Relaxed crystal structures

LiGaH4 (I41/a), relaxed in r2SCAN:
{"group": "I4_1/a", "origin": 2, "cell": {"a": 4.513, "c": 11.524}, "sites": [["Li", "4a", 0, 0.25, 0.125], ["Ga", "4b", 0, 0.25, 0.625], ["H", "16f", 0.2554, 0.4068, 0.5514]]}

NaInH4 (I41/a), relaxed in r2SCAN:
{"group": "I4_1/a", "origin": 2, "cell": {"a": 5.175, "c": 11.897}, "sites": [["Na", "4a", 0, 0.25, 0.125], ["In", "4b", 0, 0.25, 0.625], ["H", "16f", 0.2535, 0.3923, 0.5444]]}

LiGaH4 (I41), relaxed in r2SCAN:
{"group": "I4_1", "cell": {"a": 4.452, "c": 13.308}, "sites": [["Li", "4a", 0, 0, 0.026], ["Ga", "4a", 0, 0, 0.447], ["H", "8b", 0.8299, 0.2497, 0.3832], ["H", "8b", 0.2447, 0.1589, 0.5148]]}

LiAlH4 (I41/a), relaxed in PBE0:
{"group": "I4_1/a", "origin": 2, "cell": {"a": 4.553, "c": 10.185}, "sites": [["Li", "4a", 0, 0.25, 0.125], ["Al", "4b", 0, 0.25, 0.625], ["H", "16f", 0.2532, 0.4244, 0.5415]]}

LiAlH4 (P21/c), relaxed in PBE0:
{"group": "P2_1/c", "cell": {"a": 5.127, "b": 4.252, "c": 5.037, "beta": 112.9}, "sites": [["Li", "2d", 0.5, 0, 0.5], ["Al", "2a", 0, 0, 0], ["H", "4e", 0.8693, 0.2779, 0.1796], ["H", "4e", 0.3165, 0.3264, 0.6244]]}
